Relaxed point defects in Ba2VN3 (Cmce)

Each is one defect in a periodic cell, named by the atoms that it adds and removes. Nearby atoms may have rearranged, and its site needn't be the most stable one. Unless it was free, the lattice is the bulk crystal's, which may come from another functional.

One N vacancy (Ba24N35V12, charge +3), loosely relaxed in r2SCAN:
71
Lattice="-8.8276 -5.7881 0 8.8276 -5.7881 0 0 0 12.9969" pbc="T T T"
N -2.989 -3.863 0.757
N 2.989 -3.861 0.757
Ba -5.729 -4.183 0.979
Ba -0.001 -4.166 0.989
Ba 5.727 -4.186 0.979
N -5.931 -6.883 1.759
N 0.001 -6.931 1.765
N 5.937 -6.885 1.759
Ba -2.944 -6.446 1.908
Ba 2.946 -6.446 1.908
Ba 0.008 -0.726 1.942
V -0.002 -8.58 2.223
V -2.928 -2.823 2.198
V 2.929 -2.822 2.196
N -1.446 -9.013 3.155
N 1.444 -9.018 3.151
N -1.462 -3.228 3.245
N 1.457 -3.219 3.237
N -4.412 -3.169 3.265
N 4.41 -3.17 3.266
V -2.939 -8.623 4.309
V 2.936 -8.623 4.306
V -0.002 -2.843 4.321
Ba -5.88 -6.439 4.634
Ba 5.884 -6.438 4.631
N -2.881 -6.915 4.75
N 2.874 -6.915 4.746
Ba -0.004 -6.357 4.69
N -0.005 -1.107 4.733
Ba 0.001 -9.95 5.496
Ba -2.953 -4.148 5.517
Ba 2.951 -4.148 5.515
N -2.929 -9.646 5.738
N 2.928 -9.645 5.736
N 0.003 -3.845 5.775
N -5.859 -7.712 7.25
N 0 -7.709 7.223
N 5.858 -7.715 7.249
Ba -2.935 -7.417 7.517
Ba 2.937 -7.419 7.515
Ba 0.002 -1.638 7.499
N 0 -10.466 8.226
N -2.948 -4.666 8.262
N 2.954 -4.665 8.261
Ba -5.856 -5.145 8.383
Ba 0.001 -5.127 8.392
Ba 5.86 -5.148 8.379
V 0.001 -8.726 8.663
V -2.953 -2.938 8.7
V 2.957 -2.937 8.7
N 1.453 -8.351 9.747
N -1.45 -8.349 9.75
N -4.395 -8.369 9.792
N 4.398 -8.374 9.791
N -1.469 -2.551 9.76
N 1.473 -2.558 9.76
V -2.903 -8.747 10.833
V 2.906 -8.746 10.832
V 0.001 -2.951 10.816
Ba -0.004 -11.03 10.891
Ba -2.967 -5.16 11.074
Ba 2.978 -5.156 11.074
N -0.007 -4.697 11.233
N -5.957 -4.687 11.269
N 5.953 -4.689 11.266
Ba 0.006 -7.289 11.855
Ba -5.897 -7.431 11.994
Ba 5.898 -7.433 11.995
N -2.836 -7.75 12.304
N 2.839 -7.745 12.299
N 0.003 -1.942 12.273

One N vacancy (Ba24N35V12, charge +1), relaxed in r2SCAN:
71
Lattice="-8.8276 -5.7881 0 8.8276 -5.7881 0 0 0 12.9969" pbc="T T T"
N 0.001 -9.713 0.736
N -2.922 -3.862 0.723
N 2.924 -3.861 0.723
Ba 0.001 -4.199 0.976
Ba -5.9 -4.129 0.987
Ba 5.897 -4.126 0.988
N -5.886 -6.902 1.761
N 5.883 -6.903 1.761
Ba -0.004 -0.716 1.844
Ba -3.136 -6.377 1.93
Ba 3.131 -6.378 1.927
V -0.002 -8.777 2.207
V -2.928 -2.855 2.178
V 2.927 -2.854 2.178
N -1.488 -8.834 3.218
N 1.488 -8.816 3.215
N -4.401 -3.251 3.238
N -1.46 -3.25 3.234
N 1.46 -3.251 3.233
N 4.4 -3.243 3.24
V -2.978 -8.603 4.32
V 2.98 -8.601 4.319
V 0 -2.867 4.314
Ba -0.003 -6.464 4.632
Ba -5.927 -6.437 4.628
Ba 5.928 -6.438 4.629
N 0.002 -1.133 4.746
N -3.014 -6.883 4.77
N 3.029 -6.884 4.769
Ba 0 -9.937 5.51
Ba -2.942 -4.16 5.502
Ba 2.94 -4.163 5.502
N -2.919 -9.64 5.742
N 2.915 -9.64 5.74
N 0 -3.889 5.759
N -0.001 -7.716 7.213
N -2.935 -1.929 7.243
N 2.935 -1.929 7.242
Ba -2.952 -7.411 7.516
Ba 2.952 -7.41 7.514
Ba 0 -1.648 7.513
N -0.001 -10.461 8.241
N -2.958 -4.675 8.254
N 2.956 -4.675 8.253
Ba -5.878 -5.156 8.409
Ba 0.002 -5.16 8.398
Ba 5.881 -5.155 8.407
V 0 -8.731 8.672
V -2.944 -2.946 8.691
V 2.944 -2.947 8.69
N 1.461 -8.341 9.749
N -4.41 -8.341 9.757
N -1.461 -8.341 9.751
N 4.41 -8.339 9.757
N -1.47 -2.576 9.765
N 1.47 -2.575 9.766
V -2.936 -8.724 10.818
V 2.935 -8.723 10.818
V 0 -2.971 10.825
Ba 0.001 -10.969 11.071
Ba 2.964 -5.151 11.095
Ba -2.964 -5.15 11.097
N -5.899 -4.667 11.247
N -0.001 -4.708 11.243
N 5.897 -4.667 11.248
Ba 0.001 -7.416 11.919
Ba -5.888 -7.413 11.988
Ba 5.889 -7.415 11.988
N -2.924 -7.709 12.272
N 2.921 -7.708 12.272
N -0.001 -1.979 12.298

One N vacancy (Ba24N35V12, charge -1), relaxed in r2SCAN:
71
Lattice="-8.8276 -5.7881 0 8.8276 -5.7881 0 0 0 12.9969" pbc="T T T"
N -2.922 -3.887 0.706
N 2.931 -3.842 0.706
N 0.107 -9.677 0.82
Ba -5.816 -4.192 0.902
Ba 0.017 -4.166 1.026
Ba 5.978 -4.14 1.052
N 5.933 -6.901 1.722
N -5.812 -6.911 1.766
N 0.162 -6.894 1.766
Ba -2.952 -6.432 1.902
Ba 3.049 -6.406 1.869
Ba 0.013 -0.68 1.894
V 0.119 -8.596 2.221
V -2.967 -2.851 2.158
V 2.974 -2.857 2.18
N -4.517 -3.161 3.142
N 4.451 -3.289 3.227
N 1.471 -3.179 3.25
N -1.508 -3.277 3.267
N -1.365 -8.93 3.351
V -2.917 -8.635 4.335
V 2.831 -8.598 4.272
V -0.032 -2.854 4.318
Ba -5.912 -6.465 4.602
Ba -0.1 -6.407 4.615
Ba 5.865 -6.438 4.597
N 2.81 -6.896 4.726
N -0.059 -1.12 4.737
N -2.994 -6.9 4.774
Ba -3.032 -4.145 5.442
Ba 2.925 -4.162 5.472
Ba -0.072 -9.973 5.588
N 2.842 -9.673 5.676
N 5.876 -3.886 5.788
N 0 -3.845 5.79
N 5.878 -7.719 7.199
N 2.94 -1.938 7.24
N -0.035 -7.714 7.257
Ba -2.953 -7.434 7.515
Ba 2.902 -7.425 7.466
Ba -0.014 -1.621 7.492
N -3.009 -4.684 8.221
N 0 -10.447 8.336
N 2.922 -4.696 8.251
Ba -5.893 -5.168 8.384
Ba -0.001 -5.152 8.389
Ba 5.863 -5.163 8.395
V -2.955 -2.951 8.649
V -0.01 -8.705 8.722
V 2.939 -2.961 8.684
N 1.473 -8.264 9.749
N 4.417 -8.305 9.703
N -1.471 -2.611 9.726
N 1.473 -2.56 9.746
N -4.412 -8.397 9.764
N -1.469 -8.293 9.794
V -2.927 -8.735 10.841
V 2.956 -8.708 10.772
V 0.005 -2.959 10.809
Ba 0.022 -10.947 11.11
Ba -2.909 -5.16 11.096
Ba 2.949 -5.153 11.1
N -5.891 -4.663 11.165
N 0.019 -4.691 11.244
N 5.952 -4.68 11.267
Ba -5.868 -7.414 12
Ba 0.045 -7.419 12.029
Ba 5.902 -7.427 11.972
N 2.987 -7.717 12.236
N -2.938 -7.72 12.294
N -0.003 -1.935 12.252

One N vacancy (Ba24N35V12, charge +2, atomic moments summing to 0.5 μB), relaxed in r2SCAN:
71
Lattice="-8.8276 -5.7881 0 8.8276 -5.7881 0 0 0 12.9969" pbc="T T T"
N -2.923 -3.869 0.725
N 2.925 -3.867 0.725
N 0.001 -9.708 0.766
Ba 0 -4.191 0.958
Ba -5.902 -4.129 0.98
Ba 5.899 -4.129 0.981
N -5.885 -6.905 1.765
N 5.882 -6.907 1.766
Ba -0.001 -0.743 1.846
Ba -3.196 -6.374 1.932
Ba 3.192 -6.374 1.931
V -0.001 -8.712 2.178
V -2.927 -2.864 2.179
V 2.925 -2.862 2.178
N -1.47 -8.766 3.181
N 1.469 -8.755 3.18
N -4.408 -3.256 3.232
N -1.459 -3.259 3.231
N 1.458 -3.259 3.23
N 4.406 -3.249 3.233
V -2.977 -8.597 4.311
V 2.977 -8.597 4.31
V 0 -2.878 4.313
Ba -5.933 -6.455 4.65
Ba -0.003 -6.465 4.71
Ba 5.932 -6.456 4.651
N 0.001 -1.141 4.742
N -3.021 -6.888 4.77
N 3.032 -6.889 4.77
Ba 0 -9.941 5.516
Ba -2.95 -4.165 5.51
Ba 2.948 -4.166 5.509
N -2.894 -9.64 5.719
N 2.891 -9.64 5.718
N 0.001 -3.899 5.76
N -0.001 -7.703 7.202
N -2.942 -1.933 7.247
N 2.942 -1.933 7.247
Ba -2.957 -7.411 7.522
Ba 2.957 -7.41 7.52
Ba 0.001 -1.655 7.514
N -0.001 -10.453 8.23
N -2.968 -4.675 8.254
N 2.966 -4.675 8.254
Ba -5.878 -5.159 8.413
Ba 0.002 -5.151 8.408
Ba 5.88 -5.158 8.413
V 0 -8.724 8.662
V -2.949 -2.949 8.695
V 2.95 -2.949 8.695
N -1.454 -8.334 9.747
N 1.454 -8.334 9.746
N -4.405 -8.342 9.769
N 4.405 -8.341 9.77
N -1.469 -2.584 9.769
N 1.469 -2.584 9.769
V -2.925 -8.722 10.823
V 2.924 -8.721 10.823
V 0 -2.981 10.825
Ba 0.002 -10.982 11.054
Ba -2.974 -5.152 11.092
Ba 2.976 -5.152 11.091
N -0.001 -4.718 11.245
N -5.915 -4.663 11.251
N 5.914 -4.664 11.252
Ba 0 -7.402 11.871
Ba -5.891 -7.418 11.987
Ba 5.892 -7.42 11.987
N -2.892 -7.709 12.283
N 2.891 -7.708 12.283
N 0 -1.999 12.308

One Ba vacancy (Ba23N36V12, charge -2), relaxed in r2SCAN:
71
Lattice="-8.8276 -5.7881 0 8.8276 -5.7881 0 0 0 12.9969" pbc="T T T"
N 0.004 -9.487 0.716
N -2.92 -3.88 0.716
N 2.928 -3.88 0.716
Ba 0.001 -3.876 1.021
Ba -6.049 -4.267 1.054
Ba 6.054 -4.268 1.053
N -5.592 -6.971 1.738
N 5.597 -6.972 1.74
N 0.002 -6.789 1.77
Ba -2.909 -6.408 1.901
Ba 2.914 -6.409 1.9
V 0.003 -8.529 2.182
V -3.026 -2.883 2.179
V 3.033 -2.882 2.179
N -4.468 -3.412 3.236
N 4.475 -3.407 3.237
N -1.462 -8.903 3.267
N 1.47 -8.9 3.266
N -1.537 -3.137 3.3
N 1.545 -3.141 3.299
V -2.95 -8.629 4.318
V 2.959 -8.629 4.317
V 0.004 -2.792 4.301
Ba -6.027 -6.398 4.457
Ba 6.035 -6.397 4.457
Ba 0.001 -6.4 4.594
N -3.028 -6.896 4.749
N 3.042 -6.897 4.748
N 0.006 -1.116 4.863
Ba 0.004 -9.942 5.445
Ba -2.96 -4.17 5.474
Ba 2.968 -4.169 5.472
N 0.004 -3.865 5.745
N -2.886 -9.646 5.775
N 2.893 -9.646 5.774
N 0.004 -7.72 7.235
N -2.96 -1.951 7.229
N 2.967 -1.952 7.228
Ba -2.955 -7.43 7.496
Ba 2.965 -7.432 7.496
Ba 0.004 -1.652 7.493
N -2.97 -4.71 8.248
N 2.969 -4.712 8.246
N 0.002 -10.476 8.266
Ba -5.918 -5.175 8.375
Ba 0.004 -5.157 8.375
Ba 5.927 -5.175 8.376
V 0.004 -8.742 8.687
V -2.96 -2.97 8.672
V 2.965 -2.972 8.672
N -1.467 -8.352 9.75
N 1.476 -8.355 9.749
N -1.48 -2.608 9.701
N 1.487 -2.604 9.701
N -4.406 -8.377 9.764
N 4.414 -8.372 9.767
V -2.928 -8.754 10.825
V 2.937 -8.755 10.826
V 0.004 -2.961 10.757
Ba -2.946 -5.161 11.119
Ba 2.959 -5.159 11.12
Ba 0.005 -10.924 11.226
N -5.902 -4.708 11.247
N 5.913 -4.707 11.248
N 0.005 -4.683 11.251
Ba -5.886 -7.452 12.016
Ba 0.003 -7.355 12.003
Ba 5.894 -7.448 12.018
N 0.002 -1.916 12.142
N -2.922 -7.74 12.265
N 2.925 -7.74 12.266

One V vacancy (Ba24N36V11, charge -5), loosely relaxed in r2SCAN:
71
Lattice="-8.8276 -5.7881 0 8.8276 -5.7881 0 0 0 12.9969" pbc="T T T"
N 0.001 -10.171 0.273
N -2.916 -3.81 0.716
N 2.916 -3.805 0.715
Ba 0.001 -3.98 1.012
Ba -6.135 -4.064 1.071
Ba 6.127 -4.07 1.07
N 0.035 -6.404 1.559
N -5.77 -6.853 1.754
N 5.786 -6.857 1.755
Ba -2.908 -6.32 1.922
Ba 2.898 -6.322 1.916
Ba -0.004 -0.498 1.912
V -2.966 -2.811 2.184
V 2.968 -2.807 2.183
N -4.335 -3.333 3.28
N 4.335 -3.335 3.28
N -1.483 -3.097 3.266
N 1.484 -3.085 3.266
N -1.642 -9.162 3.487
N 1.639 -9.171 3.495
Ba 0 -6.946 4.012
V -0.001 -2.771 4.326
V -3.044 -8.701 4.403
V 3.042 -8.703 4.406
Ba -5.889 -6.375 4.591
Ba 5.88 -6.379 4.591
N -2.995 -6.905 4.747
N 2.99 -6.908 4.75
N -0.005 -1.059 4.822
Ba -0.004 -9.947 5.507
Ba -2.827 -4.211 5.463
Ba 2.827 -4.212 5.462
N 0.002 -3.808 5.766
N -5.739 -3.911 5.928
N 5.743 -3.91 5.924
N -2.917 -1.921 7.219
N 2.916 -1.922 7.219
N -0.001 -7.709 7.302
Ba -2.925 -7.423 7.5
Ba 2.926 -7.422 7.501
Ba 0.001 -1.586 7.501
N -0.004 -10.458 8.179
Ba 0.002 -5.164 8.284
N -2.912 -4.674 8.289
N 2.911 -4.674 8.289
Ba -5.846 -5.15 8.394
Ba 5.851 -5.149 8.395
V -0.001 -8.758 8.712
V -2.937 -2.923 8.674
V 2.938 -2.923 8.674
N -1.515 -8.434 9.744
N 1.514 -8.437 9.743
N -4.43 -8.27 9.733
N 4.431 -8.271 9.733
N -1.479 -2.498 9.714
N 1.481 -2.498 9.715
V 0.001 -2.951 10.745
V -2.988 -8.736 10.82
V 2.989 -8.737 10.819
Ba 0.005 -11.074 11.013
N 0 -4.686 11.114
Ba -2.839 -5.167 11.16
Ba 2.84 -5.167 11.163
N -5.716 -4.672 11.226
N 5.715 -4.671 11.226
Ba -5.894 -7.36 12.017
Ba 5.897 -7.361 12.017
N 0 -1.961 12.183
N -2.968 -7.71 12.274
N 2.971 -7.712 12.272
Ba 0.002 -7.642 12.315

One V vacancy (Ba24N36V11, charge -4, atomic moments summing to 0.7 μB), loosely relaxed in r2SCAN:
71
Lattice="-8.8276 -5.7881 0 8.8276 -5.7881 0 0 0 12.9969" pbc="T T T"
N 0 -10.07 0.305
N -2.936 -3.811 0.713
N 2.934 -3.806 0.713
Ba 0.001 -3.993 1.003
Ba -6.026 -4.073 1.079
Ba 6.022 -4.077 1.079
N 0.032 -6.428 1.524
N -5.793 -6.853 1.754
N 5.814 -6.856 1.754
Ba -2.896 -6.333 1.928
Ba 2.89 -6.335 1.922
Ba -0.002 -0.575 1.953
V -2.958 -2.812 2.183
V 2.962 -2.81 2.184
N -4.338 -3.312 3.273
N 4.337 -3.32 3.273
N -1.475 -3.121 3.255
N 1.476 -3.105 3.255
N -1.642 -9.182 3.463
N 1.64 -9.195 3.471
Ba 0.001 -6.955 4.014
V -0.002 -2.807 4.327
V -3.032 -8.71 4.398
V 3.03 -8.712 4.4
Ba -5.875 -6.39 4.6
Ba 5.865 -6.393 4.601
N -2.974 -6.916 4.746
N 2.964 -6.919 4.749
N -0.008 -1.085 4.801
Ba -0.005 -9.97 5.503
Ba -2.839 -4.219 5.464
Ba 2.837 -4.219 5.464
N 0.002 -3.839 5.766
N -5.748 -3.92 5.919
N 5.753 -3.919 5.916
N -2.919 -1.924 7.221
N 2.917 -1.924 7.222
N -0.001 -7.738 7.288
Ba -2.925 -7.424 7.492
Ba 2.926 -7.424 7.494
Ba 0.001 -1.599 7.492
N -0.002 -10.488 8.233
Ba 0.002 -5.18 8.3
N -2.9 -4.67 8.288
N 2.901 -4.67 8.289
Ba -5.834 -5.155 8.39
Ba 5.839 -5.155 8.39
V 0 -8.762 8.71
V -2.933 -2.923 8.677
V 2.934 -2.923 8.677
N -4.427 -8.291 9.737
N 4.428 -8.294 9.737
N -1.475 -2.484 9.724
N 1.477 -2.485 9.725
N -1.499 -8.415 9.752
N 1.499 -8.414 9.752
V -2.977 -8.734 10.821
V 2.978 -8.735 10.82
V 0.001 -2.918 10.765
Ba 0.003 -10.982 11.039
N -0.001 -4.651 11.145
Ba -2.869 -5.148 11.155
Ba 2.871 -5.149 11.157
N -5.766 -4.671 11.241
N 5.763 -4.67 11.241
Ba -5.882 -7.358 12.014
Ba 5.885 -7.36 12.013
Ba 0.002 -7.501 12.196
N 0.001 -1.899 12.199
N -2.964 -7.708 12.271
N 2.968 -7.71 12.269

One interstitial N atom (Ba24N37V12, charge +1), loosely relaxed in r2SCAN:
73
Lattice="-8.8276 -5.7881 0 8.8276 -5.7881 0 0 0 12.9969" pbc="T T T"
N 0.01 -9.639 0.706
N -2.909 -3.844 0.706
N 2.964 -3.91 0.756
Ba -5.855 -4.17 0.965
Ba 0.05 -4.102 0.965
Ba 5.888 -4.106 0.968
N -6.475 -6.889 1.659
N -5.228 -6.886 1.679
N 0.11 -6.915 1.756
N 5.853 -6.907 1.753
Ba 2.974 -6.49 1.895
Ba -2.601 -6.323 1.959
Ba -0.264 -0.546 1.957
V 0.051 -8.652 2.169
V -2.936 -2.856 2.167
V 2.968 -2.948 2.18
N 1.502 -9.097 3.241
N -1.448 -9.007 3.212
N -4.391 -3.282 3.24
N -1.443 -3.239 3.211
N 4.409 -3.363 3.283
N 1.524 -3.332 3.285
V -2.928 -8.673 4.298
V 2.966 -8.704 4.311
V 0.028 -2.881 4.302
Ba 0.1 -6.468 4.626
Ba 5.829 -6.464 4.618
N 2.955 -6.971 4.745
N -2.986 -6.94 4.718
Ba -5.865 -6.472 4.673
N 0.068 -1.151 4.729
Ba 0.004 -9.976 5.486
Ba -2.903 -4.188 5.488
Ba 2.964 -4.213 5.484
N -2.883 -9.679 5.754
N -5.854 -3.932 5.763
N -0.002 -3.89 5.756
N 0.027 -7.73 7.216
N -2.931 -1.942 7.215
N 2.961 -1.944 7.189
Ba -2.911 -7.434 7.474
Ba 2.967 -7.446 7.494
Ba 0.021 -1.646 7.48
N 0.031 -10.475 8.246
N -2.904 -4.686 8.244
N 2.978 -4.694 8.241
Ba -5.857 -5.171 8.391
Ba 0.01 -5.168 8.391
Ba 5.928 -5.169 8.393
V 2.969 -2.961 8.642
V 0.028 -8.744 8.669
V -2.919 -2.956 8.668
N -1.449 -8.357 9.734
N 4.435 -8.365 9.738
N -4.398 -8.334 9.717
N 1.496 -8.344 9.739
N 1.505 -2.568 9.718
N -1.447 -2.548 9.735
V 2.963 -8.757 10.798
V -2.924 -8.725 10.792
V 0.026 -2.941 10.79
Ba 2.966 -5.19 11.037
Ba 0.007 -10.931 11.099
Ba -2.906 -5.14 11.099
N -5.875 -4.709 11.222
N 0.03 -4.668 11.23
N 5.878 -4.664 11.23
Ba -5.862 -7.408 11.84
Ba 0.036 -7.42 11.979
Ba 5.897 -7.416 11.977
N -2.931 -7.708 12.245
N 2.97 -7.746 12.249
N 0.045 -1.922 12.241

One interstitial N atom (Ba24N37V12, charge +3), loosely relaxed in r2SCAN:
73
Lattice="-8.8276 -5.7881 0 8.8276 -5.7881 0 0 0 12.9969" pbc="T T T"
N -4.054 -7.81 0.648
N -0.048 -9.623 0.745
N -2.974 -3.823 0.717
N 2.871 -4.036 0.79
Ba -5.799 -4.203 0.974
Ba 0.134 -4.076 0.953
Ba 6.035 -4.306 1.067
N -4.949 -7.019 1.232
N 0.184 -6.919 1.824
N 6.029 -6.925 1.79
Ba 3.03 -6.517 1.928
Ba -0.098 -0.609 1.918
V 3.188 -2.974 2.118
V 0.066 -8.658 2.225
V -2.886 -2.864 2.188
Ba -2.434 -6.146 2.259
N 1.652 -2.798 3.087
N 4.424 -3.675 3.249
N -1.375 -3.373 3.172
N 1.503 -9.219 3.258
N -1.461 -8.919 3.266
N -4.361 -3.211 3.278
V 0.054 -2.808 4.227
V -2.991 -8.72 4.31
V 2.946 -8.715 4.329
Ba -5.886 -6.425 4.62
Ba 5.778 -6.438 4.615
N -3.201 -6.999 4.727
Ba 0.127 -6.501 4.727
N -0.162 -1.131 4.718
N 2.822 -6.985 4.761
Ba -0.042 -9.97 5.533
Ba 2.926 -4.169 5.503
Ba -2.894 -4.146 5.523
N 0.138 -3.846 5.643
N -2.884 -9.673 5.777
N -5.859 -3.914 5.792
N 5.833 -7.731 7.216
N 2.904 -1.929 7.213
N -0.083 -7.698 7.295
Ba -2.999 -7.437 7.497
Ba 2.889 -7.438 7.509
Ba -0.051 -1.639 7.463
N -2.94 -4.676 8.244
N 2.977 -4.675 8.213
N -0.103 -10.403 8.324
Ba 5.861 -5.201 8.378
Ba -5.898 -5.126 8.36
Ba -0.042 -5.147 8.436
V 2.897 -2.963 8.644
V -2.986 -2.945 8.671
V -0.082 -8.687 8.753
N 4.361 -8.369 9.738
N 1.394 -2.634 9.666
N -1.537 -2.509 9.748
N -4.466 -8.353 9.79
N 1.397 -8.283 9.78
N -1.574 -8.277 9.931
V 2.892 -8.729 10.802
V -0.073 -2.937 10.782
V -3.051 -8.704 10.877
Ba -0.085 -10.875 11.097
Ba -2.964 -5.087 11.106
Ba 2.901 -5.148 11.073
N -5.976 -4.672 11.207
N -0.091 -4.656 11.244
N 5.798 -4.6 11.238
Ba -6.117 -7.3 11.761
Ba 5.839 -7.415 12
Ba 0.088 -7.379 12.094
N 0.007 -1.892 12.218
N 2.926 -7.743 12.274
N -3.459 -7.524 12.498

One interstitial N atom (Ba24N37V12, charge -1), loosely relaxed in r2SCAN:
73
Lattice="-8.8276 -5.7881 0 8.8276 -5.7881 0 0 0 12.9969" pbc="T T T"
N 0.04 -9.671 0.684
N -2.955 -3.873 0.691
N 2.881 -3.882 0.683
Ba -5.885 -4.186 0.995
Ba -0.017 -4.192 0.992
Ba 5.879 -4.164 0.965
N -5.887 -6.929 1.726
N 0.008 -6.932 1.729
N 5.891 -6.91 1.706
Ba 2.976 -6.443 1.853
Ba -0.051 -0.652 1.856
Ba -2.952 -6.401 2.022
V -2.947 -2.857 2.141
V 0.001 -8.664 2.152
V 2.925 -2.872 2.15
N 4.417 -3.341 3.148
N -1.495 -9.118 3.151
N 1.478 -9.008 3.243
N -1.488 -3.26 3.207
N -4.414 -3.234 3.206
N 1.444 -3.203 3.238
V -2.954 -8.648 4.267
V 2.966 -8.62 4.3
V -0.043 -2.837 4.299
Ba 5.874 -6.435 4.558
Ba -6.114 -6.35 4.551
Ba 0.205 -6.349 4.551
N -2.26 -6.852 4.723
N 3.026 -6.89 4.72
N -3.659 -6.844 4.723
N -0.115 -1.107 4.719
Ba -0.039 -9.874 5.472
Ba -2.954 -4.218 5.458
Ba 2.962 -4.078 5.47
N 5.881 -3.868 5.686
N 2.934 -9.611 5.761
N 0.002 -3.825 5.762
N 0.064 -7.716 7.242
N -2.954 -1.938 7.216
N 2.858 -1.928 7.244
Ba -2.949 -7.4 7.4
Ba 2.944 -7.414 7.492
Ba -0.015 -1.623 7.491
N -0.024 -10.469 8.223
N -2.942 -4.691 8.242
N 2.966 -4.681 8.224
Ba -5.864 -5.155 8.351
Ba -0.031 -5.156 8.355
Ba 5.883 -5.162 8.381
V -0.001 -8.737 8.672
V -2.949 -2.953 8.661
V 2.93 -2.949 8.674
N 4.407 -8.355 9.727
N -4.424 -8.321 9.723
N -1.477 -8.335 9.725
N -1.48 -2.553 9.726
N 1.468 -8.384 9.753
N 1.459 -2.606 9.754
V 2.944 -8.75 10.803
V -2.952 -8.732 10.775
V -0.02 -2.961 10.803
Ba 0.007 -10.95 11.076
Ba -2.95 -5.181 11.092
Ba 2.918 -5.155 11.078
N -5.877 -4.697 11.224
N -0.039 -4.696 11.223
N 5.868 -4.691 11.187
Ba -5.889 -7.436 11.979
Ba -0.012 -7.43 11.981
Ba 5.879 -7.42 11.958
N -2.948 -7.737 12.232
N 2.95 -7.728 12.25
N -0.019 -1.94 12.251

One interstitial N atom (Ba24N37V12, charge -3), loosely relaxed in r2SCAN:
73
Lattice="-8.8276 -5.7881 0 8.8276 -5.7881 0 0 0 12.9969" pbc="T T T"
N 3.065 -3.76 0.566
N 0.048 -9.616 0.681
N -2.875 -3.744 0.715
Ba 5.891 -3.917 0.893
N -4.457 -6.947 0.993
Ba -5.852 -4.476 1.056
Ba 0.271 -3.788 1.092
N 0.178 -6.888 1.7
N 5.699 -6.839 1.802
V 3.356 -2.359 1.757
Ba 2.928 -6.239 1.914
N 1.915 -1.386 1.985
V 0.083 -8.606 2.134
Ba -2.434 -6.118 2.138
Ba -0.369 -0.418 2.146
V -3.015 -2.795 2.19
N -1.441 -8.951 3.157
N -4.443 -3.4 3.233
N 1.476 -9.089 3.259
N -1.589 -3.102 3.313
N 4.364 -2.96 3.316
N 1.165 -3.953 3.634
V 2.958 -8.715 4.3
V -2.914 -8.591 4.274
Ba -5.994 -6.551 4.522
V -0.082 -3.053 4.46
Ba 0.174 -6.407 4.643
N 3.054 -6.978 4.74
Ba 5.842 -6.539 4.687
N -2.786 -6.904 4.823
N 0.163 -1.243 4.828
Ba -0.005 -9.989 5.449
Ba 3.03 -4.205 5.444
Ba -3.025 -4.237 5.522
N 5.917 -3.915 5.696
N -5.909 -3.92 5.767
N -0.336 -3.972 5.99
N 0.104 -7.773 7.181
N 2.965 -2.002 7.181
N -2.981 -1.967 7.259
Ba -2.924 -7.455 7.455
Ba 2.958 -7.459 7.501
Ba -0.01 -1.684 7.51
N 0.054 -10.534 8.203
N 2.978 -4.768 8.195
N -3.072 -4.734 8.315
Ba -5.886 -5.22 8.365
Ba -0.084 -5.202 8.415
Ba 5.904 -5.196 8.357
V 0.066 -8.796 8.617
V 2.951 -3.033 8.614
V -2.984 -2.994 8.708
N -1.44 -8.413 9.565
N -4.416 -8.422 9.674
N 1.497 -8.4 9.742
N -1.495 -2.674 9.736
N 1.452 -2.685 9.656
N 4.419 -8.293 9.778
V -2.86 -8.791 10.67
V 2.965 -8.739 10.835
V -0.004 -2.975 10.787
Ba 2.962 -5.137 11.114
Ba 0.024 -10.899 11.155
N -5.834 -4.695 11.22
N 5.998 -4.728 11.174
Ba -2.964 -5.155 11.313
N 0.034 -4.672 11.332
Ba -5.89 -7.388 11.77
N -2.655 -7.763 12.023
Ba 0.056 -7.379 11.965
Ba 5.888 -7.385 12.011
N -0.013 -1.858 12.142
N 2.956 -7.723 12.272

One interstitial N atom (Ba24N37V12, charge +2, atomic moments summing to 0.7 μB), relaxed in r2SCAN:
73
Lattice="-8.8276 -5.7881 0 8.8276 -5.7881 0 0 0 12.9969" pbc="T T T"
N 0.015 -9.637 0.705
N -2.91 -3.846 0.706
N 2.968 -3.937 0.758
Ba -5.86 -4.115 0.937
Ba 0.049 -4.108 0.952
Ba 5.885 -4.106 0.953
N -6.468 -6.853 1.659
N -5.248 -6.848 1.668
N 0.102 -6.919 1.758
N 5.838 -6.916 1.757
Ba 2.965 -6.501 1.88
Ba -2.585 -6.328 1.941
Ba -0.306 -0.543 1.942
V 0.049 -8.656 2.169
V 2.97 -2.991 2.185
V -2.94 -2.864 2.17
N 1.502 -9.081 3.239
N -1.446 -9.025 3.219
N -4.394 -3.282 3.239
N 1.529 -3.27 3.241
N 4.41 -3.269 3.243
N -1.444 -3.241 3.219
V -2.911 -8.671 4.3
V 2.966 -8.703 4.31
V 0.023 -2.886 4.298
Ba 0.098 -6.496 4.647
Ba 5.834 -6.492 4.644
N -2.951 -6.951 4.728
N 2.964 -6.966 4.739
Ba -5.861 -6.471 4.687
N 0.057 -1.166 4.728
Ba 0.012 -9.991 5.495
Ba -2.907 -4.204 5.494
Ba 2.968 -4.195 5.529
N 0.022 -3.899 5.737
N 5.916 -3.897 5.738
N -5.859 -3.932 5.76
N 0.019 -7.744 7.213
N -2.917 -1.955 7.212
N 2.965 -1.946 7.193
Ba 2.967 -7.455 7.499
Ba -2.914 -7.427 7.496
Ba 0.022 -1.641 7.497
N 0.014 -10.48 8.245
N -2.898 -4.691 8.246
N 2.973 -4.686 8.237
Ba -5.859 -5.163 8.392
Ba 0.006 -5.188 8.416
Ba 5.934 -5.188 8.415
V 0.02 -8.75 8.67
V -2.912 -2.96 8.669
V 2.968 -2.955 8.653
N -1.451 -8.352 9.74
N 1.494 -8.356 9.732
N 4.439 -8.365 9.731
N -4.398 -8.34 9.726
N -1.442 -2.555 9.739
N 1.506 -2.561 9.726
V 2.966 -8.752 10.787
V -2.923 -8.728 10.798
V 0.03 -2.938 10.798
Ba 2.966 -5.194 11.039
Ba 0.014 -10.942 11.091
Ba -2.907 -5.149 11.092
N -5.867 -4.701 11.222
N 0.036 -4.665 11.235
N 5.886 -4.666 11.235
Ba -5.861 -7.396 11.825
Ba 0.036 -7.413 11.968
Ba 5.897 -7.417 11.965
N 2.967 -7.741 12.241
N -2.935 -7.711 12.256
N 0.045 -1.925 12.258
